Relaxed crystal structures

LaIr3Ga2 (P6/mmm), relaxed in r2SCAN:
{"group": "P6/mmm", "cell": {"a": 5.628, "c": 3.863}, "sites": [["La", "1a", 0, 0, 0], ["Ir", "3g", 0.5, 0, 0.5], ["Ga", "2c", "1/3", "2/3", 0]]}

La8MnIr24Ga15 (Cmm2), relaxed in r2SCAN:
{"group": "Cmm2", "cell": {"a": 11.232, "b": 15.509, "c": 9.728}, "sites": [["La", "2a", 0, 0, 0], ["La", "2b", 0, 0.5, 0.0067], ["La", "4c", 0.25, 0.25, 0.5034], ["La", "4d", 0.2506, 0, 0.5032], ["La", "4e", 0, 0.2495, 0.0035], ["Mn", "2a", 0, 0, 0.337], ["Ir", "4e", 0, 0.1271, 0.5012], ["Ir", "4e", 0, 0.3758, 0.5046], ["Ir", "8f", 0.1229, 0.1269, 0.2543], ["Ir", "8f", 0.1242, 0.375, 0.7565], ["Ir", "8f", 0.1248, 0.1247, 0.7521], ["Ir", "8f", 0.1253, 0.3761, 0.2512], ["Ir", "8f", 0.2495, 0.1247, 0.0037], ["Ga", "2a", 0, 0, 0.6638], ["Ga", "2b", 0, 0.5, 0.3377], ["Ga", "2b", 0, 0.5, 0.6724], ["Ga", "4c", 0.25, 0.25, 0.1696], ["Ga", "4c", 0.25, 0.25, 0.8365], ["Ga", "4d", 0.2446, 0, 0.172], ["Ga", "4d", 0.2499, 0, 0.8364], ["Ga", "4e", 0, 0.2506, 0.6709], ["Ga", "4e", 0, 0.2529, 0.337]]}

La8Ir24Ga15As (Cmm2), relaxed in r2SCAN:
{"group": "Cmm2", "cell": {"a": 11.276, "b": 15.395, "c": 9.765}, "sites": [["La", "2a", 0, 0, 0], ["La", "2b", 0, 0.5, 0.0089], ["La", "4c", 0.25, 0.25, 0.5058], ["La", "4d", 0.2491, 0, 0.5064], ["La", "4e", 0, 0.2498, 0.0054], ["Ir", "4e", 0, 0.1254, 0.5043], ["Ir", "4e", 0, 0.3791, 0.5072], ["Ir", "8f", 0.1239, 0.1265, 0.2564], ["Ir", "8f", 0.125, 0.1249, 0.7549], ["Ir", "8f", 0.1252, 0.3742, 0.7559], ["Ir", "8f", 0.1266, 0.3788, 0.2551], ["Ir", "8f", 0.2489, 0.3744, 0.0055], ["Ga", "2a", 0, 0, 0.3371], ["Ga", "2a", 0, 0, 0.67], ["Ga", "2b", 0, 0.5, 0.6813], ["Ga", "4c", 0.25, 0.25, 0.1738], ["Ga", "4c", 0.25, 0.25, 0.8387], ["Ga", "4d", 0.2419, 0, 0.169], ["Ga", "4d", 0.2508, 0, 0.839], ["Ga", "4e", 0, 0.2502, 0.6702], ["Ga", "4e", 0, 0.2535, 0.3395], ["As", "2b", 0, 0.5, 0.3397]]}

La8Ir24Ga15Al (Cmm2), relaxed in r2SCAN:
{"group": "Cmm2", "cell": {"a": 11.264, "b": 15.42, "c": 9.756}, "sites": [["La", "2a", 0, 0, 0], ["La", "2b", 0, 0.5, 0.0028], ["La", "4c", 0.25, 0.25, 0.5008], ["La", "4d", 0.2492, 0, 0.5004], ["La", "4e", 0, 0.2501, 0.001], ["Ir", "4e", 0, 0.1251, 0.5007], ["Ir", "4e", 0, 0.3754, 0.5017], ["Ir", "8f", 0.1243, 0.3754, 0.7508], ["Ir", "8f", 0.1247, 0.1251, 0.2502], ["Ir", "8f", 0.1253, 0.125, 0.7508], ["Ir", "8f", 0.1252, 0.3751, 0.2516], ["Ir", "8f", 0.25, 0.125, 0.0008], ["Ga", "2a", 0, 0, 0.3336], ["Ga", "2a", 0, 0, 0.6675], ["Ga", "2b", 0, 0.5, 0.336], ["Ga", "4c", 0.25, 0.25, 0.1676], ["Ga", "4c", 0.25, 0.25, 0.8342], ["Ga", "4d", 0.2497, 0, 0.1675], ["Ga", "4d", 0.2512, 0, 0.8336], ["Ga", "4e", 0, 0.2501, 0.3341], ["Ga", "4e", 0, 0.2499, 0.6676], ["Al", "2b", 0, 0.5, 0.6679]]}

La8Ir24ZnGa15 (Cmm2), relaxed in r2SCAN:
{"group": "Cmm2", "cell": {"a": 11.245, "b": 15.463, "c": 9.74}, "sites": [["La", "2a", 0, 0, 0], ["La", "2b", 0, 0.5, 0.0011], ["La", "4c", 0.25, 0.25, 0.4997], ["La", "4d", 0.2482, 0, 0.4983], ["La", "4e", 0, 0.2498, 0.9994], ["Ir", "4e", 0, 0.1269, 0.4981], ["Ir", "4e", 0, 0.3755, 0.5003], ["Ir", "8f", 0.1243, 0.1247, 0.7504], ["Ir", "8f", 0.1244, 0.127, 0.251], ["Ir", "8f", 0.1251, 0.3749, 0.7496], ["Ir", "8f", 0.1249, 0.376, 0.2477], ["Ir", "8f", 0.2495, 0.3753, 0.9996], ["Zn", "2a", 0, 0, 0.3323], ["Ga", "2a", 0, 0, 0.663], ["Ga", "2b", 0, 0.5, 0.3342], ["Ga", "2b", 0, 0.5, 0.6672], ["Ga", "4c", 0.25, 0.25, 0.166], ["Ga", "4c", 0.25, 0.25, 0.8329], ["Ga", "4d", 0.2464, 0, 0.1674], ["Ga", "4d", 0.2501, 0, 0.8322], ["Ga", "4e", 0, 0.2499, 0.6664], ["Ga", "4e", 0, 0.2522, 0.3328]]}

La8TiIr24Ga15 (Cmm2), relaxed in r2SCAN:
{"group": "Cmm2", "cell": {"a": 11.252, "b": 15.502, "c": 9.743}, "sites": [["La", "2a", 0, 0, 0], ["La", "2b", 0, 0.5, 0.0161], ["La", "4c", 0.25, 0.25, 0.5114], ["La", "4d", 0.256, 0, 0.5139], ["La", "4e", 0, 0.2497, 0.0111], ["Ti", "2a", 0, 0, 0.3436], ["Ir", "4e", 0, 0.1273, 0.5095], ["Ir", "4e", 0, 0.376, 0.5127], ["Ir", "8f", 0.1232, 0.1265, 0.2615], ["Ir", "8f", 0.1239, 0.375, 0.7657], ["Ir", "8f", 0.1256, 0.1245, 0.758], ["Ir", "8f", 0.126, 0.3757, 0.2597], ["Ir", "8f", 0.249, 0.1247, 0.0113], ["Ga", "2a", 0, 0, 0.668], ["Ga", "2b", 0, 0.5, 0.344], ["Ga", "2b", 0, 0.5, 0.6825], ["Ga", "4c", 0.25, 0.25, 0.1766], ["Ga", "4c", 0.25, 0.25, 0.844], ["Ga", "4d", 0.2438, 0, 0.1802], ["Ga", "4d", 0.2506, 0, 0.8447], ["Ga", "4e", 0, 0.2509, 0.6797], ["Ga", "4e", 0, 0.2526, 0.3447]]}

La8Ir24AuGa15 (Cmm2), relaxed in r2SCAN:
{"group": "Cmm2", "cell": {"a": 11.214, "b": 15.648, "c": 9.713}, "sites": [["La", "2a", 0, 0, 0], ["La", "2b", 0, 0.5, 0.0012], ["La", "4c", 0.25, 0.25, 0.4985], ["La", "4d", 0.2495, 0, 0.4982], ["La", "4e", 0, 0.2495, 0.0002], ["Ir", "4e", 0, 0.1336, 0.5007], ["Ir", "4e", 0, 0.377, 0.5003], ["Ir", "8f", 0.1234, 0.1248, 0.7507], ["Ir", "8f", 0.1246, 0.132, 0.2493], ["Ir", "8f", 0.1252, 0.3757, 0.7508], ["Ir", "8f", 0.1246, 0.3772, 0.2457], ["Ir", "8f", 0.2497, 0.3759, 0.9992], ["Au", "2a", 0, 0, 0.3363], ["Ga", "2a", 0, 0, 0.6622], ["Ga", "2b", 0, 0.5, 0.3333], ["Ga", "2b", 0, 0.5, 0.6684], ["Ga", "4c", 0.25, 0.25, 0.1624], ["Ga", "4c", 0.25, 0.25, 0.8327], ["Ga", "4d", 0.245, 0, 0.1669], ["Ga", "4d", 0.2486, 0, 0.8318], ["Ga", "4e", 0, 0.2524, 0.6698], ["Ga", "4e", 0, 0.2553, 0.3328]]}

La8Ir24Ga15Bi (Cmm2), relaxed in r2SCAN:
{"group": "Cmm2", "cell": {"a": 11.289, "b": 15.577, "c": 9.774}, "sites": [["La", "2a", 0, 0, 0], ["La", "2b", 0, 0.5, 0.0112], ["La", "4c", 0.25, 0.25, 0.5015], ["La", "4d", 0.2397, 0, 0.4956], ["La", "4e", 0, 0.2495, 0.9995], ["Ir", "4e", 0, 0.1232, 0.5005], ["Ir", "4e", 0, 0.367, 0.4939], ["Ir", "8f", 0.1254, 0.1245, 0.7504], ["Ir", "8f", 0.1252, 0.3751, 0.2505], ["Ir", "8f", 0.1256, 0.1244, 0.2496], ["Ir", "8f", 0.1289, 0.3689, 0.7535], ["Ir", "8f", 0.2489, 0.376, 0.0015], ["Ga", "2a", 0, 0, 0.3296], ["Ga", "2a", 0, 0, 0.6708], ["Ga", "2b", 0, 0.5, 0.3365], ["Ga", "4c", 0.25, 0.25, 0.1671], ["Ga", "4c", 0.25, 0.25, 0.8397], ["Ga", "4d", 0.2504, 0, 0.1675], ["Ga", "4d", 0.25, 0, 0.834], ["Ga", "4e", 0, 0.2471, 0.3288], ["Ga", "4e", 0, 0.248, 0.667], ["Bi", "2b", 0, 0.5, 0.6641]]}

La8MgIr24Ga15 (Cmm2), no spin, relaxed in r2SCAN:
{"group": "Cmm2", "cell": {"a": 11.254, "b": 15.501, "c": 9.745}, "sites": [["La", "2a", 0, 0, 0], ["La", "2b", 0, 0.5, 0.0146], ["La", "4c", 0.25, 0.25, 0.5095], ["La", "4d", 0.2531, 0, 0.5107], ["La", "4e", 0, 0.2493, 0.0098], ["Mg", "2a", 0, 0, 0.3412], ["Ir", "4e", 0, 0.1306, 0.5082], ["Ir", "4e", 0, 0.3767, 0.5111], ["Ir", "8f", 0.1253, 0.1305, 0.2623], ["Ir", "8f", 0.1252, 0.3748, 0.7609], ["Ir", "8f", 0.125, 0.1242, 0.7578], ["Ir", "8f", 0.1263, 0.377, 0.2573], ["Ir", "8f", 0.2504, 0.1239, 0.0096], ["Ga", "2a", 0, 0, 0.6649], ["Ga", "2b", 0, 0.5, 0.343], ["Ga", "2b", 0, 0.5, 0.6811], ["Ga", "4c", 0.25, 0.25, 0.1726], ["Ga", "4c", 0.25, 0.25, 0.8435], ["Ga", "4d", 0.2401, 0, 0.1796], ["Ga", "4d", 0.2508, 0, 0.8422], ["Ga", "4e", 0, 0.2507, 0.6786], ["Ga", "4e", 0, 0.2548, 0.3425]]}

La8MnIr24Ga15 (Cmm2), no spin, relaxed in r2SCAN:
{"group": "Cmm2", "cell": {"a": 11.21, "b": 15.509, "c": 9.708}, "sites": [["La", "2a", 0, 0, 0.0006], ["La", "2b", 0, 0.5, 0], ["La", "4c", 0.25, 0.25, 0.5002], ["La", "4d", 0.2488, 0, 0.499], ["La", "4e", 0, 0.2499, -0.0005], ["Mn", "2a", 0, 0, 0.3307], ["Ir", "4e", 0, 0.1208, 0.4958], ["Ir", "4e", 0, 0.3755, 0.5002], ["Ir", "8f", 0.1215, 0.1217, 0.2515], ["Ir", "8f", 0.123, 0.375, 0.7549], ["Ir", "8f", 0.1259, 0.1256, 0.7456], ["Ir", "8f", 0.125, 0.3749, 0.2491], ["Ir", "8f", 0.2469, 0.1254, 0.0002], ["Ga", "2a", 0, 0, 0.6697], ["Ga", "2b", 0, 0.5, 0.3328], ["Ga", "2b", 0, 0.5, 0.6674], ["Ga", "4c", 0.25, 0.25, 0.1682], ["Ga", "4c", 0.25, 0.25, 0.8327], ["Ga", "4d", 0.2511, 0, 0.1653], ["Ga", "4d", 0.2491, 0, 0.833], ["Ga", "4e", 0, 0.2501, 0.664], ["Ga", "4e", 0, 0.2498, 0.3341]]}
